Relaxed surfaces of Y2Ti2O7 (P21/c)

Miller indices refer to the conventional cell with roughly a = 5.0 Å, b = 11.1 Å, c = 5.7 Å, beta = 95.5°. A slab's termination, or an adsorbate's site, needn't be the most stable one. Unless it was free, the lattice is the bulk crystal's, which may come from another functional.

A (011) slab (42 O, 12 Ti and 12 Y atoms), relaxed in r2SCAN:
66
Lattice="5.1845 0 0 -0.3666 12.3518 0 0 0 30.2257" pbc="T T F"
O 4.866 1.602 7.506
Y 3.274 3.003 8.038
O 0.943 11.612 8.241
O 1.636 4.455 8.268
Ti 0.629 0.809 8.784
O 3.457 8.481 8.784
Y 1.932 9.946 9.124
O 2.091 1.827 9.37
O 4.441 3.423 9.736
Ti 0.709 4.587 9.77
O -0.106 6.216 9.874
Ti 4.343 7.844 10.184
O 4.761 0.502 10.299
O 0.597 8.966 10.491
O 2.923 10.471 10.966
O 1.819 4.353 11.223
Y 3.085 2.404 11.361
O 3.289 7.656 11.679
Ti 4.057 11.719 11.691
Y 1.718 9.208 12.435
O 4.197 3.885 12.601
O 0.345 11.095 12.562
O 3.56 0.611 12.655
Y 2.8 5.713 12.722
O 1.337 2.024 12.902
O 1.179 7.266 13.366
Ti 0.375 3.346 13.667
O 2.746 10.537 13.919
Y 1.811 0.098 13.995
O 1.529 4.628 14.29
O 4 5.9 14.653
Ti 0.209 7.045 14.878
O 4.818 2.513 15.113
O 4.635 8.689 15.113
Ti 3.876 10.333 15.348
O 0.085 11.478 15.572
O 2.922 0.399 15.936
Y 2.64 4.929 16.23
O 1.338 6.841 16.306
Ti 4.076 1.68 16.558
O 2.906 10.112 16.859
O 3.114 3.003 17.324
Y 1.285 11.665 17.503
O 0.254 1.141 17.625
O 0.891 4.416 17.571
O 3.74 6.283 17.664
Y 2.367 8.171 17.79
Ti 0.028 5.659 18.534
O 0.796 9.722 18.546
Y 1.367 2.622 18.865
O 2.632 0.673 19.002
O 1.162 6.907 19.26
O 3.488 8.412 19.735
O 4.874 4.525 19.926
Ti -0.258 9.534 20.042
O 4.191 11.162 20.352
Ti 3.742 0.44 20.456
O 0.01 1.604 20.49
O 2.361 3.199 20.856
Y 2.152 7.432 21.102
Ti 3.823 4.217 21.441
O 0.628 8.897 21.441
O 2.816 0.572 21.957
O 3.141 5.766 21.984
Y 1.178 2.024 22.187
O 4.77 3.424 22.72

A (101) slab (42 O, 12 Ti and 12 Y atoms), relaxed in r2SCAN with the first 22 atoms held:
66
Lattice="7.8649 0 0 0 11.0238 0 0 0 25.0813" pbc="T T F"
O 3.035 6.044 11.323
O 2.571 8.814 11.341
O 4.346 2.343 11.372
Ti 4.609 6.915 11.527
Y 2.638 3.867 11.629
O 5.762 5.512 11.622
Y 1.022 7.156 11.616
Ti 6.915 4.108 11.718
O 1.088 2.21 11.904
O 0.624 4.98 11.922
O 7.178 8.681 11.873
O 6.449 3.169 13.209
O 4.674 7.722 13.177
O 5.138 10.492 13.159
Ti 6.711 9.62 13.363
O 0 0 13.459
Y 4.74 1.645 13.466
Y 3.125 9.379 13.452
Ti 1.153 1.404 13.554
O 3.191 3.302 13.74
O 1.416 7.855 13.709
O 2.727 0.532 13.759
O 3.21 5.085 7.42
O 0.413 5.192 7.508
O 6.262 8.005 7.594
O 0.583 2.526 7.692
Ti 1.839 4.019 7.891
Y 6.499 3.585 8.009
Y 4.22 6.985 8.084
Ti 7.309 6.655 8.18
O 4.798 2.351 8.308
O 2.778 8.531 8.295
O 5.902 5.591 8.584
O 0.837 10.342 9.526
O 2.066 3.493 9.57
O 0.184 7.422 9.603
O 3.452 0.17 9.674
Y 6.714 9.303 9.748
Ti 2.5 9.624 9.67
Ti 4.792 1.427 9.825
Y 0.628 1.546 9.766
O 6.357 0.467 9.913
O 4.94 7.915 10.042
O 6.934 3.194 10.094
O 0.822 2.403 15.039
O 6.693 8.706 14.987
O 7.27 5.979 15.168
Y 6.913 3.791 15.333
Ti 0.97 6.939 15.257
Y 5.134 7.058 15.315
Ti 3.262 4.112 15.411
O 2.31 5.681 15.408
O 5.578 1.91 15.478
O 3.696 9.005 15.511
O 4.925 4.83 15.555
O 7.725 0.08 16.497
O 2.984 3.019 16.786
O 0.964 7.862 16.773
Ti 6.318 1.143 16.901
Y 1.542 1.473 16.997
Y 7.128 9.097 17.073
Ti 3.923 9.531 17.191
O 5.179 8.038 17.389
O 7.365 2.493 17.487
O 5.349 10.704 17.574
O 2.552 10.597 17.662

A (120) slab (42 O, 12 Ti and 12 Y atoms), relaxed in r2SCAN:
66
Lattice="5.5836 0 0 0.6807 15.1188 0 0 0 26.0976" pbc="T T F"
O 3.108 12.409 7.907
O 4.369 0.215 8.088
O 2.987 8.727 8.334
Y 4.298 10.503 8.301
O 4.23 3.733 8.422
O 5.65 12.434 8.472
Ti 4.375 13.684 8.471
O 0.577 6.86 8.675
Ti 5.429 5.134 8.894
Y 5.422 1.901 8.995
O 1.149 3.94 9.07
Ti 1.562 8.346 9.327
O 0.563 9.885 9.316
Y 1.726 12.2 9.831
O 1.779 1.527 10.117
O 3.57 13.821 10.119
Y 2.912 3.679 10.298
O 3.466 10.822 10.25
O 4.567 5.305 10.44
O 1.16 14.122 10.862
O 4.472 2.224 10.954
Ti 1.977 0.031 11.096
O 2.089 8.017 11.085
Y 3.877 6.887 11.733
Ti 4.553 10.571 11.678
O 5.937 11.729 11.708
O 2.451 4.998 12.042
O 4.99 8.849 12.04
O 4.017 15.086 12.405
Ti 5.018 2.009 12.709
O 0.686 0.648 12.832
Y 5.72 13.708 12.813
O 0.34 3.54 13.049
O 3.472 11.1 13.049
O 5.578 6.432 13.266
Y 1.225 8.492 13.285
Ti 1.246 5.072 13.388
O 2.928 7.114 13.693
O 3.813 2.083 14.055
O 1.955 13.35 14.057
Y 2.387 0.194 14.364
O 1.008 10.471 14.389
Ti 2.392 11.628 14.42
Ti 4.287 7.05 15.001
O 4.856 14.182 15.012
O 1.793 4.857 15.144
O 5.785 8.078 15.235
O 1.697 1.776 15.657
Y 3.352 3.402 15.8
O 3.479 11.377 15.847
O 4.485 5.554 15.98
O 3.375 8.379 15.979
Y 5.219 9.999 16.266
O 0.799 12.314 16.782
Ti 5.383 13.853 16.771
O 5.116 3.141 17.028
Y 0.843 5.18 17.102
Ti 0.835 1.947 17.204
O 0.103 0.22 17.423
Ti 2.57 8.515 17.627
O 1.295 9.765 17.625
O 2.034 3.348 17.675
Y 2.647 11.697 17.797
O 3.958 13.472 17.763
O 1.896 6.866 18.01
O 3.837 9.791 18.191

A (12-1) slab (56 O, 16 Ti and 16 Y atoms), relaxed in r2SCAN with the first 37 atoms held:
88
Lattice="7.3658 0 0 0.5835 13.5293 0 0 0 28.6644" pbc="T T F"
O 0.517 4.523 12.073
O 2.053 11.033 12.432
Y 4.2 11.722 12.437
O 3.62 4.047 12.512
Ti 0.181 1.806 12.617
Ti 2.168 5.147 12.587
O 0 0 12.735
Y 5.737 4.755 12.723
Y 2.212 8.775 12.746
Ti 5.781 8.382 12.882
Ti 7.768 11.723 12.852
Y 3.75 1.807 13.032
O 5.896 2.496 13.037
O 4.329 9.482 12.957
O 7.432 9.006 13.396
O 1.633 2.238 13.631
O 5.461 6.771 13.643
O 4.476 13.253 14.041
O 1.987 5.628 14.332
O 7.448 11.532 14.624
O 5.88 4.485 15.022
O 2.342 9.018 15.034
O 3.909 2.25 15.268
O 5.445 8.759 15.627
Y 7.591 9.449 15.633
O 7.011 1.774 15.707
Ti 5.559 2.874 15.782
Ti 4.156 13.062 15.812
Y 1.762 2.481 15.918
Y 5.604 6.501 15.942
O 3.975 11.256 15.93
Ti 3.794 9.449 16.048
Ti 1.806 6.109 16.077
O 1.921 0.223 16.233
O 0.354 7.208 16.153
Y 7.724 13.063 16.227
O 3.457 6.732 16.591
O 5.878 3.937 8.314
O 2.733 9.166 8.319
O 6.188 9.046 8.657
O 2.33 0.469 8.851
O 4.528 6.526 8.922
O 7.637 6.498 9.192
O 6.036 13.297 9.244
Ti 4.496 4.366 9.333
O 2.504 4.794 9.424
Y 2.422 7.123 9.421
Ti 6.056 7.439 9.37
Y 0.326 0.185 9.504
O 0.95 11.556 9.487
Ti 2.406 10.29 9.584
Y 6.109 10.978 9.576
Ti 3.877 0.743 9.73
Y 0.28 4.326 9.691
O 4.179 2.485 9.919
O 3.997 11.057 10.259
O 5.649 4.876 10.637
O 1.818 8.952 10.66
O 0.384 1.979 10.832
O 5.927 7.954 11.173
O 3.509 0.254 11.504
O 2.544 6.713 11.825
O 6.341 11.324 11.829
O 1.454 4.509 16.938
O 5.611 13.454 16.886
O 0.865 11.141 17.176
O 5.324 3.275 17.545
O 3.603 9.183 17.878
O 5.746 6.475 18.174
Ti 1.847 0.389 18.321
O 1.974 2.141 18.318
O 7.264 9.043 18.337
O 0.703 13.497 18.529
Y 3.663 7.021 18.865
Ti 0.486 10.717 18.881
O 3.736 12.864 19.022
Y 5.265 0.144 19.076
Y 1.36 4.393 19.114
Ti 6.792 7.508 19.175
Ti 5.103 3.649 19.328
O 1.155 6.639 19.326
Y 4.138 10.491 19.437
O 3.583 4.834 19.487
O 6.209 11.474 19.518
O 6.726 4.167 19.886
O 1.976 10.611 19.867
O 4.838 2.006 19.998
O 5.226 8.214 20.029

A (12-1) slab (112 O, 32 Ti and 32 Y atoms), relaxed in r2SCAN:
176
Lattice="13.5418 0 0 -0.6347 14.7179 0 0 0 28.0815" pbc="T T F"
O 6.688 1.598 8.01
O 0.024 3.953 7.952
O -0.322 11.212 7.973
O 11.474 1.465 8.432
O 11 8.875 8.519
O 3.625 7.176 8.554
Y 11.663 3.645 8.675
O -0.121 7.288 8.737
O 9.105 3.429 8.816
O 3.882 4.03 8.806
O 6.339 5.7 8.802
O 10.697 5.817 8.754
Y 11.343 11.033 8.758
O 10.394 13.195 8.798
O 3.497 11.221 8.924
O 5.939 12.887 9.021
O 3.38 14.531 9.041
Ti 7.965 1.984 9.147
Ti 1.651 7.265 9.077
Y 4.831 1.981 9.229
Ti 4.628 5.634 9.197
Ti 11.584 7.391 9.221
O 8.816 10.833 9.164
Ti 11.951 0.03 9.277
Y 8.526 5.47 9.29
Y 8.142 13.003 9.338
O -0.325 14.642 9.25
Y 1.47 3.747 9.403
Y 4.194 9.244 9.437
Y 1.101 10.997 9.442
Ti 4.223 12.879 9.447
O 1.971 8.908 9.725
O 2.486 1.807 9.758
Ti 1.392 14.716 9.786
O 8.79 0.431 9.874
O 8.615 7.734 9.951
Ti 8.069 9.455 10.026
O 6.279 9.542 10.139
O 1.821 5.877 10.162
O 1.714 12.949 10.194
O 6.734 2.625 10.336
O 12.922 3.46 10.538
O 12.627 10.868 10.589
O 11.579 0.261 11.079
O 4.612 5.732 11.07
O 11.349 7.539 11.063
O 4.328 12.782 11.308
O 4.474 1.884 11.512
O 8.983 5.316 11.472
O 8.593 12.781 11.532
O 4.034 9.178 11.619
O 1.844 0.285 11.765
O 1.98 3.573 11.758
O 8.401 9.719 11.919
O 1.526 10.794 11.925
Y 9.475 0.278 12.01
Ti 2.769 1.968 12.054
Y 9.196 7.407 12.123
O 8.769 2.358 12.335
Ti 13.016 3.721 12.301
Y 2.389 5.707 12.361
O 1.522 7.777 12.447
Ti 12.719 11.09 12.364
Y 2.131 12.92 12.383
Y 6.461 2.174 12.462
O 6.849 7.368 12.5
Ti 2.431 9.328 12.523
O 6.497 14.696 12.458
Ti 5.668 5.959 12.594
Y 5.993 9.477 12.563
O 10.859 11.281 12.643
Ti 9.092 11.401 12.613
Y 13.085 0.114 12.69
Ti 9.452 3.988 12.675
O 0.062 5.396 12.665
Y 12.794 7.442 12.747
O 11.234 3.815 12.839
Ti 5.381 13.307 12.791
O -0.258 12.78 12.896
O 6.405 4.365 13.079
O 6.122 11.633 13.163
O -0.016 2.223 13.283
O 13.016 9.594 13.362
O 4.205 6.387 13.541
O 3.82 13.843 13.541
O 11.023 0.019 13.722
O 10.731 7.172 13.711
O 3.102 1.968 13.889
O 3.112 9.651 14.192
O 9.025 4.447 14.371
O 8.733 11.6 14.359
O 2.009 5.231 14.54
O 1.76 12.494 14.541
O 6.74 2.024 14.719
O 6.23 9.396 14.798
O -0.543 14.704 14.919
O -0.191 7.254 15.003
O 8.522 7.804 15.242
O 5.837 13.557 15.185
Y 6.962 4.177 15.335
Ti 0.199 13.03 15.29
O 8.897 0.338 15.438
O 6.153 6.223 15.417
Ti 10.304 7.631 15.406
Y 6.671 11.505 15.392
Ti 10.664 0.218 15.468
Y 0.222 2.142 15.518
Ti 0.546 5.66 15.487
Ti 3.783 2.291 15.559
O 4.692 3.842 15.634
O 12.907 4.251 15.581
Y -0.247 9.445 15.62
O 12.624 11.641 15.624
Ti 7.037 0.529 15.718
Y 3.825 5.912 15.72
O 10.986 9.261 15.746
Y 3.449 13.417 15.699
Ti 6.74 7.898 15.781
Y 10.56 4.212 15.959
Ti 3.445 9.65 16.028
Y 10.281 11.341 16.072
O 4.688 0.825 16.157
O 11.355 1.9 16.163
O 4.234 8.046 16.324
O 4.37 11.334 16.317
O 2.18 2.441 16.463
O 10.528 13.555 16.549
O 10.773 6.303 16.61
O 1.74 9.735 16.57
O 1.252 13.555 16.774
O 8.407 4.08 17.018
O 1.602 5.887 17.012
O 8.177 11.358 17.003
O 7.129 0.751 17.492
O 6.834 8.159 17.544
O 13.022 8.994 17.746
O -0.065 2.077 17.942
O 4.393 5.742 17.92
O 3.865 13.388 17.887
Ti 11.687 2.163 18.056
O 11.141 3.885 18.13
O 10.966 11.188 18.208
O 3.728 9.811 18.323
Ti 4.187 11.621 18.295
O 4.243 2.711 18.357
Y 5.113 0.622 18.64
Y 2.02 2.375 18.645
Ti 1.356 13.458 18.635
Y 4.744 7.872 18.678
Y 10.979 13.333 18.743
Y 11.23 6.149 18.791
Ti 7.805 11.589 18.805
O 5.904 11.695 18.831
O 10.94 0.786 18.918
Ti 8.172 4.227 18.861
Ti 1.586 5.985 18.885
Y 1.383 9.638 18.852
Ti 11.791 9.635 18.935
Ti 4.563 4.354 19.005
O 2.199 11.806 19.041
O -0.36 13.45 19.06
O 2.717 0.398 19.158
Y 8.413 0.585 19.324
O 6.335 4.331 19.344
O 9.059 5.802 19.327
O -0.125 5.919 19.28
O 2.332 7.589 19.275
O 10.651 8.19 19.265
O 8.727 13.141 19.284
Y 8.093 7.974 19.406
O 2.589 4.443 19.528
O 8.756 2.744 19.562
O 8.282 10.154 19.649
O 6.536 0.407 20.109
O 6.19 7.666 20.13
O 13.068 10.021 20.072
